Relaxed structures from a DFT study of C on Si's site at the perfect 60° dislocation in Si (Fd-3m)

They can include metastable forms and reference structures, such as a clean host or a free molecule. Learned potentials proposed many of the starting structures, and made any amorphous part.

The defect in the dipole's cell (CSi575), relaxed in r2SCAN:
576
Lattice="18.2425 -18.9558 -1.0481 21.6862 18.9558 0.6063 0 0 15.3992" pbc="T T T"
Si 23.875 -0.327 -0.19
Si 26.024 0.546 -0.209
Si 17.631 -2.759 -0.063
Si 19.813 -16.205 0.009
Si 22.101 -15.404 0.022
Si 20.062 -6.707 0.049
Si 22.276 -5.899 0.047
Si 15.481 -3.596 0.005
Si 22.134 -3.524 -0.037
Si 24.347 -2.684 -0.021
Si 15.465 -15.431 0.068
Si 15.635 -13.079 0.135
Si 22.271 -13.035 0.071
Si 24.546 -12.27 0.111
Si 17.843 -12.248 0.089
Si 17.895 -9.885 0.106
Si 24.595 -9.873 0.107
Si 20.107 -9.075 0.081
Si 13.501 -6.831 0.145
Si 26.845 -6.643 0.119
Si 15.643 -5.949 0.085
Si 29.097 -3.296 0.134
Si 11.298 -3.183 0.143
Si 13.54 -9.147 0.173
Si 26.851 -9.071 0.166
Si 29.097 -5.752 0.183
Si 11.341 -9.877 0.342
Si 31.53 -2.62 0.345
Si 10.893 -0.934 0.329
Si 32.189 -0.298 0.436
Si 9.126 -6.152 0.48
Si 38.785 -0.426 0.511
Si 34.475 0.404 0.515
Si 6.912 -6.794 0.602
Si 9.144 -3.865 0.585
Si 34.926 2.739 0.728
Si 4.99 -2.752 0.756
Si 30.745 3.867 0.866
Si 33.034 6.777 0.88
Si 5.432 -0.415 0.969
Si 7.707 0.307 1.038
Si 1.138 0.407 0.973
Si 30.821 6.146 0.999
Si 28.998 0.99 1.127
Si 8.398 2.617 1.133
Si 28.522 3.27 1.062
Si 28.596 9.856 1.14
Si 10.844 3.289 1.341
Si 10.843 5.744 1.295
Si 26.473 6.73 1.286
Si 13.089 9.061 1.313
Si 26.421 9.068 1.274
Si 24.307 13.055 1.349
Si 24.533 3.597 1.432
Si 17.682 5.913 1.431
Si 24.302 5.938 1.403
Si 13.097 6.634 1.358
Si 19.894 6.709 1.43
Si 19.84 9.072 1.4
Si 15.345 9.863 1.373
Si 22.052 9.874 1.375
Si 22.098 12.233 1.394
Si 15.39 12.259 1.37
Si 17.665 13.021 1.411
Si 24.459 15.408 1.419
Si 15.632 2.726 1.494
Si 22.367 2.757 1.51
Si 17.842 3.547 1.512
Si 17.828 15.389 1.46
Si 20.115 16.186 1.474
Si 13.979 -0.458 1.673
Si 20.552 -0.404 1.721
Si 27.184 -0.27 1.744
Si 16.118 0.388 1.661
Si 22.73 0.417 1.726
Si 18.747 -15.403 1.947
Si 18.765 -3.562 1.877
Si 25.556 -3.477 1.938
Si 14.379 -2.808 1.925
Si 20.95 -2.75 1.865
Si 16.506 -16.238 1.97
Si 18.927 -13.041 2.003
Si 21.166 -12.237 1.996
Si 21.221 -9.867 2.005
Si 16.796 -9.096 2.036
Si 23.46 -9.074 2.021
Si 16.742 -6.742 2.01
Si 23.426 -6.69 1.983
Si 18.927 -5.923 1.965
Si 25.66 -5.869 2.019
Si 12.366 -3.907 2.047
Si 27.796 -2.586 1.994
Si 14.574 -12.26 2.068
Si 14.61 -9.923 2.095
Si 27.975 -9.92 2.109
Si 30.23 -6.616 2.132
Si 12.436 -6.189 2.123
Si 32.518 -5.874 2.241
Si 10.237 -9.163 2.307
Si 32.634 -3.484 2.277
Si 34.982 -2.759 2.345
Si 31.124 0.753 2.251
Si 10.231 -6.864 2.367
Si 35.482 -0.426 2.432
Si 8.126 -2.958 2.546
Si 37.756 0.38 2.453
Si 5.867 -5.973 2.55
Si 5.939 -3.645 2.647
Si 33.91 3.626 2.656
Si 10.847 -0.899 2.775
Si 31.688 2.971 2.752
Si 34.053 5.951 2.778
Si 2.184 -0.404 2.898
Si 4.473 0.401 2.937
Si 8.568 -0.674 2.958
Si 4.946 2.74 2.995
Si 29.715 6.829 2.976
Si 29.699 9.13 3.039
Si 7.296 3.463 3.06
Si 7.419 5.856 3.093
Si 27.647 3.729 3.247
Si 27.549 6.046 3.239
Si 9.709 6.599 3.196
Si 11.964 9.904 3.219
Si 25.329 9.888 3.203
Si 25.356 12.224 3.246
Si 12.155 2.624 3.321
Si 14.29 5.877 3.304
Si 16.525 6.692 3.343
Si 23.194 6.729 3.321
Si 16.485 9.073 3.307
Si 23.143 9.079 3.292
Si 18.724 9.859 3.324
Si 18.774 12.228 3.334
Si 21.016 13.026 3.329
Si 19.023 2.752 3.45
Si 25.562 2.811 3.406
Si 14.403 3.494 3.383
Si 21.215 3.561 3.426
Si 21.014 5.916 3.361
Si 21.188 15.387 3.388
Si 23.433 16.212 3.371
Si 12.692 0.304 3.501
Si 17.23 -0.42 3.627
Si 19.395 0.404 3.617
Si 23.929 -0.383 3.678
Si 26.091 0.501 3.673
Si 22.115 -3.549 3.812
Si 17.641 -2.764 3.793
Si 24.33 -2.731 3.833
Si 19.808 -16.203 3.863
Si 15.437 -15.431 3.896
Si 22.094 -15.398 3.872
Si 22.269 -13.031 3.92
Si 17.836 -12.254 3.936
Si 20.101 -9.084 3.928
Si 20.053 -6.718 3.895
Si 15.644 -5.955 3.941
Si 22.266 -5.917 3.894
Si 15.494 -3.6 3.85
Si 11.222 -2.999 3.857
Si 15.624 -13.078 3.973
Si 24.543 -12.266 3.958
Si 17.888 -9.892 3.954
Si 24.593 -9.872 3.955
Si 26.849 -9.072 4.013
Si 13.515 -6.87 4.05
Si 26.84 -6.645 3.966
Si 29.09 -5.757 4.027
Si 29.081 -3.305 3.976
Si 13.544 -9.181 4.055
Si 11.339 -9.902 4.2
Si 31.498 -2.629 4.183
Si 32.023 -0.285 4.191
Si 9.138 -6.099 4.32
Si 34.376 0.415 4.315
Si 6.925 -6.76 4.447
Si 9.138 -3.8 4.412
Si 38.794 -0.432 4.365
Si 34.884 2.742 4.55
Si 5.016 -2.755 4.62
Si 33.012 6.747 4.74
Si 1.126 0.409 4.819
Si 30.786 3.798 4.785
Si 5.533 -0.428 4.857
Si 30.797 6.094 4.869
Si 7.878 0.285 4.975
Si 8.433 2.623 4.993
Si 28.602 9.888 4.987
Si 10.85 5.748 5.149
Si 26.431 6.847 5.136
Si 26.4 9.156 5.128
Si 10.862 3.297 5.2
Si 24.299 5.944 5.241
Si 13.102 6.636 5.21
Si 13.091 9.063 5.164
Si 19.842 9.07 5.25
Si 15.347 9.863 5.224
Si 22.055 9.875 5.225
Si 22.101 12.234 5.245
Si 15.393 12.257 5.221
Si 24.318 13.04 5.2
Si 15.627 2.726 5.338
Si 28.695 2.99 5.264
Si 24.458 3.592 5.324
Si 17.679 5.909 5.282
Si 19.892 6.705 5.282
Si 17.667 13.017 5.262
Si 17.831 15.384 5.31
Si 24.477 15.4 5.275
Si 20.115 16.182 5.323
Si 22.312 2.756 5.38
Si 17.846 3.541 5.357
Si 13.849 -0.502 5.496
Si 16.017 0.377 5.496
Si 22.716 0.412 5.545
Si 20.554 -0.412 5.554
Si 18.765 -3.57 5.732
Si 20.947 -2.759 5.716
Si 27.243 -0.315 5.667
Si 16.471 -16.232 5.813
Si 18.726 -15.407 5.795
Si 21.16 -12.243 5.848
Si 23.417 -6.704 5.834
Si 18.932 -5.93 5.817
Si 12.295 -3.737 5.81
Si 25.542 -3.505 5.792
Si 14.382 -2.811 5.763
Si 18.918 -13.046 5.853
Si 14.587 -12.277 5.925
Si 21.214 -9.874 5.856
Si 16.8 -9.097 5.887
Si 23.454 -9.085 5.872
Si 16.748 -6.742 5.862
Si 12.389 -6.063 5.939
Si 25.651 -5.888 5.872
Si 27.788 -2.634 5.853
Si 14.628 -9.951 5.956
Si 27.975 -9.915 5.958
Si 30.229 -6.609 5.981
Si 10.24 -9.145 6.148
Si 32.517 -5.863 6.086
Si 32.634 -3.469 6.119
Si 10.223 -6.843 6.207
Si 34.98 -2.752 6.186
Si 35.439 -0.412 6.241
Si 31.354 0.659 6.222
Si 37.731 0.384 6.282
Si 5.884 -5.962 6.409
Si 8.187 -2.953 6.421
Si 29.078 0.903 6.388
Si 5.983 -3.632 6.513
Si 33.979 3.624 6.538
Si 31.792 2.938 6.648
Si 34.065 5.949 6.634
Si 2.166 -0.409 6.728
Si 4.435 0.41 6.746
Si 4.947 2.743 6.835
Si 29.706 6.85 6.824
Si 8.769 -0.728 6.917
Si 7.297 3.477 6.899
Si 7.418 5.865 6.937
Si 29.701 9.149 6.881
Si 9.709 6.606 7.044
Si 27.577 3.877 7.131
Si 27.505 6.16 7.061
Si 23.145 9.084 7.145
Si 11.964 9.909 7.068
Si 25.331 9.903 7.087
Si 25.366 12.239 7.116
Si 12.162 2.594 7.181
Si 25.561 2.792 7.25
Si 14.409 3.484 7.237
Si 14.288 5.87 7.157
Si 21.019 5.915 7.213
Si 16.523 6.687 7.195
Si 23.201 6.731 7.169
Si 16.485 9.068 7.157
Si 18.724 9.855 7.175
Si 18.774 12.224 7.184
Si 21.014 13.023 7.179
Si 21.182 15.382 7.236
Si 23.424 16.204 7.214
Si 19.006 2.748 7.31
Si 21.19 3.555 7.298
Si 17.225 -0.419 7.445
Si 12.757 0.278 7.426
Si 23.82 -0.403 7.512
Si 19.401 0.4 7.452
Si 25.957 0.442 7.496
Si 17.63 -2.761 7.637
Si 19.81 -16.207 7.704
Si 22.099 -15.406 7.719
Si 20.049 -6.724 7.749
Si 22.26 -5.926 7.747
Si 15.481 -3.598 7.706
Si 22.107 -3.56 7.663
Si 24.315 -2.738 7.681
Si 15.448 -15.434 7.775
Si 15.627 -13.084 7.836
Si 22.271 -13.036 7.769
Si 17.836 -12.254 7.788
Si 24.546 -12.272 7.81
Si 17.887 -9.894 7.806
Si 24.593 -9.876 7.806
Si 20.099 -9.087 7.781
Si 13.501 -6.833 7.845
Si 26.843 -6.647 7.819
Si 15.643 -5.951 7.786
Si 29.094 -3.301 7.835
Si 11.3 -3.179 7.843
Si 13.539 -9.152 7.875
Si 26.85 -9.074 7.865
Si 29.096 -5.755 7.882
Si 11.339 -9.883 8.044
Si 31.532 -2.628 8.049
Si 10.894 -0.93 8.031
Si 32.212 -0.315 8.146
Si 9.129 -6.144 8.182
Si 38.782 -0.426 8.207
Si 34.486 0.4 8.216
Si 6.914 -6.786 8.305
Si 9.146 -3.859 8.287
Si 34.904 2.737 8.446
Si 4.99 -2.754 8.457
Si 30.775 3.842 8.617
Si 33.018 6.768 8.584
Si 5.432 -0.416 8.669
Si 7.708 0.306 8.739
Si 1.137 0.404 8.669
Si 30.803 6.127 8.711
Si 29.031 0.925 8.841
Si 8.4 2.617 8.832
Si 28.597 9.865 8.844
Si 10.846 3.289 9.04
Si 10.843 5.744 8.995
Si 26.441 6.81 9.036
Si 13.089 9.062 9.012
Si 26.402 9.126 9.01
Si 28.625 3.166 9.084
Si 17.684 5.912 9.133
Si 24.297 5.937 9.092
Si 13.098 6.635 9.058
Si 19.896 6.707 9.133
Si 19.843 9.07 9.102
Si 15.346 9.864 9.071
Si 22.054 9.876 9.077
Si 22.099 12.234 9.095
Si 15.391 12.261 9.067
Si 17.666 13.021 9.109
Si 24.312 13.043 9.06
Si 24.461 15.4 9.123
Si 15.64 2.726 9.199
Si 22.32 2.749 9.242
Si 17.854 3.547 9.222
Si 24.466 3.586 9.169
Si 17.828 15.391 9.158
Si 20.116 16.185 9.172
Si 13.98 -0.458 9.375
Si 20.543 -0.412 9.425
Si 27.178 -0.293 9.443
Si 16.12 0.388 9.363
Si 22.72 0.406 9.431
Si 18.749 -15.404 9.643
Si 18.759 -3.568 9.579
Si 25.545 -3.496 9.639
Si 14.38 -2.809 9.626
Si 20.943 -2.76 9.567
Si 16.51 -16.24 9.667
Si 18.926 -13.043 9.7
Si 21.165 -12.24 9.695
Si 21.219 -9.871 9.705
Si 16.791 -9.101 9.737
Si 23.457 -9.08 9.721
Si 16.738 -6.747 9.712
Si 23.421 -6.7 9.683
Si 18.922 -5.929 9.667
Si 25.655 -5.882 9.72
Si 12.367 -3.908 9.747
Si 27.785 -2.605 9.695
Si 14.567 -12.267 9.769
Si 14.606 -9.929 9.797
Si 27.975 -9.92 9.809
Si 30.23 -6.617 9.832
Si 12.436 -6.19 9.823
Si 32.519 -5.877 9.942
Si 10.235 -9.165 10.007
Si 32.637 -3.489 9.98
Si 34.984 -2.761 10.045
Si 31.145 0.716 9.97
Si 10.231 -6.865 10.068
Si 35.488 -0.429 10.135
Si 8.125 -2.957 10.248
Si 37.76 0.379 10.154
Si 5.866 -5.973 10.256
Si 5.938 -3.645 10.35
Si 33.892 3.609 10.398
Si 10.846 -0.9 10.477
Si 31.668 2.944 10.521
Si 34.045 5.938 10.479
Si 2.182 -0.404 10.597
Si 4.472 0.402 10.636
Si 8.567 -0.674 10.659
Si 4.946 2.74 10.693
Si 29.71 6.828 10.687
Si 29.697 9.129 10.74
Si 7.296 3.463 10.758
Si 7.419 5.856 10.792
Si 9.709 6.599 10.896
Si 11.964 9.904 10.918
Si 12.154 2.623 11.021
Si 14.29 5.877 11.005
Si 27.543 6.05 10.95
Si 16.525 6.692 11.044
Si 23.196 6.731 11.015
Si 16.484 9.073 11.007
Si 23.142 9.08 10.995
Si 18.724 9.859 11.024
Si 25.331 9.885 10.956
Si 18.774 12.228 11.033
Si 25.356 12.223 10.974
Si 21.015 13.027 11.03
Si 25.564 2.809 11.113
Si 14.403 3.493 11.083
Si 21.017 5.915 11.065
Si 21.188 15.387 11.088
Si 23.433 16.212 11.072
Si 12.692 0.303 11.202
Si 19.029 2.752 11.173
Si 21.223 3.56 11.168
Si 27.645 3.736 11.162
Si 17.23 -0.421 11.33
Si 19.396 0.402 11.324
Si 23.933 -0.385 11.377
Si 26.096 0.498 11.372
Si 22.115 -3.549 11.513
Si 17.64 -2.765 11.495
Si 24.33 -2.733 11.534
Si 19.812 -16.201 11.559
Si 15.457 -15.432 11.598
Si 22.097 -15.397 11.571
Si 22.269 -13.03 11.619
Si 17.839 -12.253 11.634
Si 20.102 -9.084 11.628
Si 20.053 -6.718 11.596
Si 15.642 -5.958 11.642
Si 22.266 -5.918 11.595
Si 15.492 -3.602 11.552
Si 11.221 -3.003 11.557
Si 15.628 -13.078 11.671
Si 24.544 -12.266 11.658
Si 17.89 -9.891 11.654
Si 24.593 -9.872 11.655
Si 26.849 -9.072 11.714
Si 26.84 -6.646 11.668
Si 29.091 -5.759 11.728
Si 29.083 -3.308 11.675
Si 13.539 -9.185 11.756
Si 13.512 -6.875 11.751
Si 11.332 -9.91 11.901
Si 31.502 -2.635 11.888
Si 32.04 -0.294 11.909
Si 9.135 -6.105 12.02
Si 34.389 0.408 12.026
Si 6.922 -6.766 12.149
Si 9.136 -3.805 12.112
Si 38.795 -0.432 12.067
Si 5.014 -2.753 12.322
Si 34.914 2.733 12.26
Si 33.012 6.739 12.439
Si 1.126 0.412 12.518
Si 30.672 3.803 12.548
Si 5.532 -0.426 12.558
Si 30.797 6.092 12.577
Si 7.877 0.286 12.675
Si 8.431 2.623 12.693
Si 28.599 9.88 12.69
Si 10.849 5.748 12.849
Si 10.859 3.297 12.899
Si 24.304 5.95 12.933
Si 13.1 6.637 12.909
Si 26.47 6.762 12.903
Si 13.09 9.062 12.864
Si 26.421 9.095 12.868
Si 15.346 9.862 12.924
Si 22.052 9.874 12.928
Si 22.1 12.234 12.946
Si 15.392 12.256 12.922
Si 24.313 13.05 12.911
Si 15.62 2.723 13.041
Si 17.679 5.908 12.983
Si 19.893 6.705 12.984
Si 19.839 9.07 12.951
Si 17.667 13.016 12.961
Si 17.832 15.382 13.011
Si 24.474 15.407 12.981
Si 20.115 16.182 13.023
Si 22.374 2.764 13.117
Si 17.838 3.54 13.065
Si 24.535 3.612 13.061
Si 13.845 -0.508 13.196
Si 16.012 0.373 13.197
Si 22.731 0.421 13.249
Si 20.565 -0.404 13.257
Si 28.537 3.119 13.308
Si 18.771 -3.565 13.433
Si 20.954 -2.75 13.417
Si 27.258 -0.301 13.362
Si 16.491 -16.234 13.513
Si 18.739 -15.405 13.495
Si 21.163 -12.24 13.548
Si 23.422 -6.696 13.535
Si 18.936 -5.923 13.517
Si 12.287 -3.752 13.51
Si 25.551 -3.492 13.492
Si 14.374 -2.82 13.463
Si 18.922 -13.043 13.552
Si 14.598 -12.271 13.623
Si 21.218 -9.869 13.556
Si 16.805 -9.092 13.587
Si 23.457 -9.079 13.572
Si 16.752 -6.738 13.562
Si 12.374 -6.082 13.639
Si 25.656 -5.879 13.574
Si 27.797 -2.623 13.551
Si 14.633 -9.946 13.655
Si 27.975 -9.915 13.659
Si 30.229 -6.61 13.681
Si 10.209 -9.187 13.848
Si 32.518 -5.866 13.788
Si 32.635 -3.473 13.822
Si 10.206 -6.875 13.905
Si 34.982 -2.755 13.888
Si 35.445 -0.416 13.95
Si 31.346 0.7 13.913
Si 37.737 0.384 13.987
Si 5.883 -5.962 14.108
Si 8.187 -2.955 14.12
Si 29.063 0.936 14.112
Si 5.983 -3.632 14.212
Si 34 3.634 14.226
Si 31.812 2.969 14.336
Si 34.079 5.957 14.33
Si 2.164 -0.401 14.428
Si 4.434 0.413 14.447
Si 4.946 2.745 14.536
Si 29.652 6.772 14.524
Si 8.768 -0.73 14.616
Si 7.296 3.478 14.6
Si 7.418 5.866 14.637
Si 29.66 9.089 14.581
Si 9.709 6.606 14.745
Si 27.525 5.799 14.779
Si 23.147 9.079 14.845
Si 11.964 9.909 14.768
Si 25.335 9.895 14.787
Si 25.367 12.234 14.816
Si 12.156 2.592 14.88
Si 25.859 2.969 14.945
Si 14.399 3.483 14.936
C 27.576 3.869 14.864
Si 14.286 5.869 14.857
Si 21.023 5.916 14.913
Si 16.521 6.687 14.894
Si 23.209 6.726 14.87
Si 16.482 9.067 14.857
Si 18.72 9.856 14.874
Si 18.771 12.224 14.884
Si 21.011 13.023 14.88
Si 21.181 15.383 14.936
Si 23.419 16.215 14.914
Si 19.01 2.749 15.009
Si 21.196 3.557 14.998
Si 17.226 -0.417 15.144
Si 12.754 0.276 15.124
Si 19.403 0.402 15.15
